Relaxed structures: amorphous Co51P25Si13Fe11

A learned potential made each cell by melting and quenching, and DFT then relaxed it at 0 K.

A cell of the glass, with its volume free (51 Co, 11 Fe, 25 P and 13 Si atoms), relaxed in r2SCAN:
100
Lattice="10.3894 0 0 0 10.3894 0 0 0 10.3894" pbc="T T T"
Fe 2.209 0.269 0.048
Co 3.548 4.443 0.081
Si 9.29 5.835 0.096
P 8.417 8.757 0.083
P 1.119 2.83 0.246
P 7.587 2.688 0.315
Co 7.69 0.496 0.364
Co 9.51 3.692 0.668
Co 7.361 6.835 0.68
Co 4.049 8.696 0.727
Co 10.251 1.155 0.761
Co 5.535 3.06 0.972
Co 1.812 7.296 1.139
P 3.765 6.241 1.272
Si 6.071 9.578 1.423
Si 0.701 9.504 1.463
Si 6.478 5.05 1.591
Co 1.409 4.499 1.711
Co 9.437 7.858 1.691
Si 3.842 0.54 1.779
P 3.39 3.517 2.106
P 8.611 1.277 2.249
Co 1.946 1.84 2.16
Co 8.822 5.517 2.398
Co 6.376 1.123 2.539
P 0.44 6.358 2.52
Co 5.32 6.938 2.53
Fe 7.605 3.314 2.679
Si 2.986 8.45 2.74
P 7.508 7.362 2.813
Co 10.105 2.814 2.969
Co 10.3 0.291 3.196
Co 5.075 4.334 3.18
Fe 7.968 9.546 3.171
Co 2.774 6.085 3.3
Co 4.83 9.5 3.269
Co 0.895 8.336 3.375
Fe 4.182 1.909 3.561
Co 2.184 3.569 4.011
P 6.152 2.761 4.203
P 8.964 4.231 4.216
Co 2.539 10.385 4.18
P 1.12 1.665 4.279
Co 0.526 5.225 4.327
Co 7.105 5.599 4.337
Co 9.102 7.367 4.392
Si 6.337 0.095 4.528
Fe 8.407 1.428 4.636
Si 4.862 6.16 4.581
Co 6.362 8.021 4.678
Co 3.484 8.031 4.901
P 9.574 9.529 4.852
P 1.483 6.821 5.352
Co 10.326 3.009 5.543
P 3.98 1.055 5.608
Co 5.195 4.206 5.682
Co 0.992 8.816 5.724
Co 7.626 3.486 5.793
P 3.065 3.669 5.947
Co 3.227 5.841 6.086
P 7.636 6.942 6.097
Co 5.04 9.625 6.147
Co 7.782 9.816 6.115
Fe 9.26 5.464 6.173
Fe 6.088 1.615 6.25
Co 1.947 1.528 6.487
Si 2.843 9.606 6.467
Co 9.965 0.561 6.908
P 4.401 7.551 6.886
P 8.085 1.594 7.031
Co 1.173 4.701 7
Fe 9.534 8.144 7.001
Co 4.208 2.529 7.367
Co 6.405 8.036 7.418
P 6.146 3.83 7.557
P 0.378 2.686 7.715
Co 1.806 7.247 7.67
Si 8.553 4.084 7.816
Co 4.97 5.634 7.89
P 10.278 6.213 8.036
Co 1.368 9.716 8.125
Si 6.149 10.326 8.075
P 2.929 5.13 8.319
Si 3.088 0.85 8.409
Fe 8.041 6.64 8.464
Co 3.973 9.026 8.49
Co 8.446 9.628 8.524
Co 2.239 3.054 8.793
Co 6.305 2.112 8.91
Fe 8.996 2.108 8.937
P 10.19 0.275 9.215
Fe 7.15 4.614 9.527
Si 5.736 6.835 9.525
P 4.285 2.539 9.648
Co 3.439 6.768 9.621
Co 10.333 7.773 9.571
P 2.109 8.462 9.712
Co 1.12 5.341 9.785
Co 6.369 8.891 9.791
Co 4.805 0.491 10.09

A cell of the glass, with its volume free (51 Co, 11 Fe, 25 P and 13 Si atoms), relaxed in r2SCAN:
100
Lattice="10.3868 0 0 0 10.3868 0 0 0 10.3868" pbc="T T T"
P 8.973 6.164 0.499
Fe 1.058 6.708 0.613
Si 6.213 3.785 0.867
Co 4.193 4.993 0.855
Si 1.892 4.264 0.951
Co 5.231 7.403 1.023
Co 6.699 9.533 1.018
Si 1.004 9.055 1.21
Co 3.673 1.431 1.331
Co 8.343 4.182 1.309
Si 6.021 1.317 1.361
Co 0.236 2.733 1.433
Co 9.243 8.153 1.381
Si 4.261 9.658 1.631
Co 9.767 0.248 1.715
P 8.516 2.05 1.657
Co 2.898 7.865 1.689
P 7.265 7.416 1.785
Si 1.52 1.041 2.207
Co 10.294 5.383 2.158
Co 6.407 5.399 2.396
Co 2.388 5.564 2.83
P 4.392 6.391 2.792
Co 6.69 2.972 3.048
Fe 2.515 3.05 3.019
Fe 7.642 0.619 3.076
Co 0.872 7.461 3.061
P 4.62 2.26 3.23
P 8.418 4.876 3.384
P 5.931 9.651 3.377
Si 0.264 3.591 3.503
P 9.219 9.4 3.489
Co 6.117 7.529 3.621
P 2.739 8.725 3.65
Co 3.395 0.459 3.675
Co 4.585 4.39 3.748
Co 8.818 7.114 3.715
Co 0.919 9.855 3.708
Co 9.928 1.526 4.117
Co 0.436 5.617 4.503
Co 5.719 0.987 4.788
P 7.809 1.887 4.818
Co 7.586 9.179 4.945
Si 2.631 4.691 4.995
Co 6.892 4.959 5.036
Co 2.584 7 5.019
Si 1.605 1.061 5.089
Co 4.434 8.964 5.074
Co 3.553 2.507 5.223
Co 9.022 3.678 5.179
Fe 4.94 6.323 5.305
P 7.374 7.068 5.406
Si 0.345 7.784 5.404
Co 1.02 3.181 5.631
P 4.973 4.022 5.962
Co 10.163 9.958 6.009
Co 9.225 6.13 6.161
Co 2.157 9.206 6.157
Si 3.774 0.543 6.29
Co 6.738 2.914 6.535
Co 7.816 0.638 6.583
P 5.898 10.039 6.623
Si 9.803 1.855 6.651
Co 1.303 5.723 6.737
P 3.799 7.672 6.841
Fe 6.057 7.964 6.778
P 8.071 4.487 7.058
Co 3.711 5.272 7.228
Fe 8.776 8.384 7.224
Fe 1.716 1.183 7.417
P 1.991 3.767 7.498
Co 10.052 3.94 7.686
Co 6.175 5.363 7.707
Co 3.888 2.731 7.778
P 1.01 9.488 7.961
P 6.661 1.61 8.303
Co 9.533 0.253 8.38
Co 4.798 0.457 8.379
Co 2.244 7.613 8.358
P 0.398 6.332 8.569
P 6.998 7.417 8.594
Fe 8.641 5.972 8.687
Co 7.055 9.638 8.658
Co 4.796 7.262 8.803
Co 7.539 3.576 9.09
P 4.712 4.479 9.122
Co 2.297 5.241 9.307
Si 9.655 2.441 9.447
Co 1.558 2.843 9.396
Co 0.004 8.369 9.463
P 3.254 1.445 9.574
P 5.234 9.157 9.777
Co 5.3 2.391 9.882
Fe 2.855 9.525 9.983
Fe 0.966 0.603 10.083
Co 7.809 1.177 10.142
Co 10.317 4.648 10.077
Fe 6.695 5.842 10.217
P 3.303 6.91 10.226
P 8.685 9.572 10.188

A cell of the glass, with its volume free (51 Co, 11 Fe, 25 P and 13 Si atoms), relaxed in r2SCAN:
100
Lattice="10.3616 0 0 0 10.3616 0 0 0 10.3616" pbc="T T T"
Co 1.483 3.179 0.091
P 10.307 4.691 0.464
Fe 7.047 3.199 0.681
Co 7.038 6.752 0.651
Fe 1.64 9.848 0.745
Co 7.78 0.508 0.766
Co 2.95 6.79 0.826
Co 9.494 2.668 0.91
P 5.584 0.372 0.952
P 0.809 1.385 1.27
P 0.52 7.93 1.316
P 5.013 6.922 1.359
Co 3.994 9.135 1.441
P 5.068 3.217 1.549
Fe 3.228 1.518 1.623
Co 8.508 4.979 1.593
Co 8.775 8.548 1.576
Co 6.389 8.869 1.694
Fe 3.138 4.37 1.852
Co 5.919 5.131 2.361
Co 6.32 1.636 2.595
Co 0.497 4.259 2.607
P 7.845 6.799 2.637
P 1.824 6.064 2.66
P 8.489 0.116 2.813
P 2.434 9.752 2.84
Si 8.372 3.116 2.898
Co 0.27 9.463 2.997
Co 10.142 6.833 3.052
Co 10.157 1.676 3.221
P 1.893 2.663 3.203
Fe 3.88 6.588 3.277
P 4.965 8.538 3.36
Co 4.308 0.31 3.569
Fe 4.15 2.816 3.562
Fe 6.622 9.86 4.123
Co 6.556 3.55 4.236
Co 8.306 5.245 4.178
Fe 8.464 8.418 4.169
Co 6.284 6.939 4.269
P 5.012 5.078 4.432
Co 1.84 0.718 4.482
Co 2.488 4.467 4.483
Co 7.974 1.542 4.662
Si 0.151 5.196 4.747
Co 1.794 6.843 4.733
P 5.641 1.655 4.82
Co 3.203 8.806 4.822
P 0.27 8.27 4.925
Co 9.853 10.323 5.2
P 0.086 2.061 5.293
Si 5.263 8.15 5.815
Co 4.71 3.477 5.903
Si 8.074 3.54 5.926
Co 3.963 6.29 5.973
P 7.48 7.029 6.066
Co 5.028 10.339 6.062
Co 6.477 5.157 6.335
Si 7.829 10.266 6.313
P 2.682 3.201 6.379
P 2.845 10.264 6.437
Co 0.635 3.806 6.456
Fe 9.073 8.297 6.601
Co 9.063 5.453 6.665
Si 1.794 5.827 6.726
Co 6.552 1.848 6.872
Co 1.386 8.188 6.877
Co 1.481 1.478 6.995
Fe 9.177 1.831 7.056
Si 10.291 10.054 7.517
Co 6.621 8.718 7.572
Co 4.011 1.846 7.683
Co 4.025 8.731 7.68
Co 3.537 4.536 7.919
Si 5.231 6.46 7.88
P 5.531 0.111 8.132
Si 5.553 3.633 8.141
Si 10.043 7.011 8.136
Co 7.796 3.691 8.257
Co 7.595 6.557 8.338
Si 10.17 3.355 8.52
Co 1.932 9.946 8.506
Co 3.007 6.74 8.553
Co 8.298 10.33 8.619
Co 0.905 5.227 8.833
P 2.406 1.639 9.165
Co 0.174 1.2 9.378
Co 6.217 1.704 9.38
P 8.411 1.966 9.491
Co 1.12 7.78 9.629
Co 4.081 0.311 9.742
Fe 5.231 8.005 9.715
P 3.098 8.636 9.799
Si 7.568 8.597 9.849
P 7.593 5.054 9.922
Co 4.019 3.014 10.012
P 2.792 4.954 9.983
Co 5.147 5.305 9.966
Si 9.895 9.414 10.041
Co 9.408 6.679 10.275

A cell of the glass, with its volume free (51 Co, 11 Fe, 25 P and 13 Si atoms), relaxed in r2SCAN:
100
Lattice="10.3478 0 0 0 10.3478 0 0 0 10.3478" pbc="T T T"
Co 1.146 9.729 0.137
Co 4.427 10.31 0.108
Fe 6.958 3.277 0.209
Co 3.033 8.034 0.596
Co 0.07 1.76 0.848
P 6.294 9.523 0.759
P 5.097 1.937 0.866
Co 8.47 5.303 1.02
Co 4.411 5.961 1.058
Co 9.559 7.84 1.06
Co 6.885 7.351 1.155
Fe 7.408 1.103 1.295
Si 9.521 10.068 1.335
Si 2.173 5.471 1.377
Co 3.612 3.534 1.586
P 3.049 9.944 1.654
Si 6.344 5.099 1.846
Co 0.179 4.018 1.973
Si 1.262 8.331 2.107
Si 8.451 3.126 2.208
Fe 4.938 8.286 2.218
P 1.744 2.532 2.263
Co 5.1 0.445 2.565
Co 5.994 2.941 2.601
Co 1.303 0.379 2.66
Co 0.385 6.315 2.717
P 8.587 6.759 2.655
Co 7.378 9.423 2.753
Co 2.844 6.901 2.979
Co 9.148 1.056 3.073
Co 9.689 8.837 3.361
Co 4.661 4.819 3.451
Co 2.098 4.452 3.606
Si 6.859 1.182 3.738
Co 3.442 2.32 3.735
Co 6.744 6.575 3.789
Fe 3.364 9.317 3.778
P 4.643 6.988 4.095
Si 9.964 4.506 4.2
Co 0.691 2.494 4.342
Co 8.119 2.948 4.437
P 0.154 0.19 4.528
P 6.81 4.576 4.613
Fe 5.723 9.07 4.553
P 7.924 8.387 4.667
Co 1.28 8.51 4.662
P 4.477 0.719 4.846
Si 1.528 6.307 4.775
Co 9.395 6.694 4.781
Co 5.571 2.775 5.146
Co 2.241 0.576 5.244
Fe 8.207 0.269 5.262
Si 3.439 3.971 5.452
Co 5.169 5.47 5.778
Co 3.659 7.673 5.846
Co 0.943 4.695 6.176
Co 8.569 4.715 6.187
Fe 9.601 8.776 6.25
P 8.821 2.432 6.419
Co 7.284 7.194 6.383
Co 0.009 0.974 6.462
P 2.262 9.194 6.527
Co 5.826 0.377 6.582
Si 1.625 2.466 6.563
Co 3.859 2.014 6.706
P 5.509 8.489 6.658
P 9.839 6.4 6.903
P 3.354 5.895 7.075
Co 1.543 7.195 7.06
P 6.138 2.358 7.273
P 6.911 5.29 7.577
Co 8.245 0.61 7.703
Co 2.759 4.004 7.818
P 7.919 8.811 7.805
Co 2.088 0.564 7.916
Co 5.214 6.733 7.857
Co 5.215 4.068 8.113
P 4.283 0.295 8.241
Co 7.877 3.147 8.233
Si 10.31 9.993 8.322
P 0.68 4.451 8.426
Co 3.353 8.561 8.365
Co 0.046 2.225 8.61
Co 8.925 5.311 8.64
Fe 9.838 7.768 8.638
Fe 5.865 9.072 8.749
Co 6.283 1.206 9.209
Fe 2.889 6.087 9.25
Fe 3.746 2.187 9.363
P 1.483 7.797 9.393
P 1.712 1.418 9.841
Si 8.579 1.418 9.754
Co 6.486 5.609 9.775
P 4.01 4.329 9.911
P 8.324 6.935 9.904
P 4.861 7.377 9.861
Co 8.094 9.358 9.947
Co 1.716 3.629 10.207
Si 9.523 3.69 10.217
Co 0.409 5.872 10.295
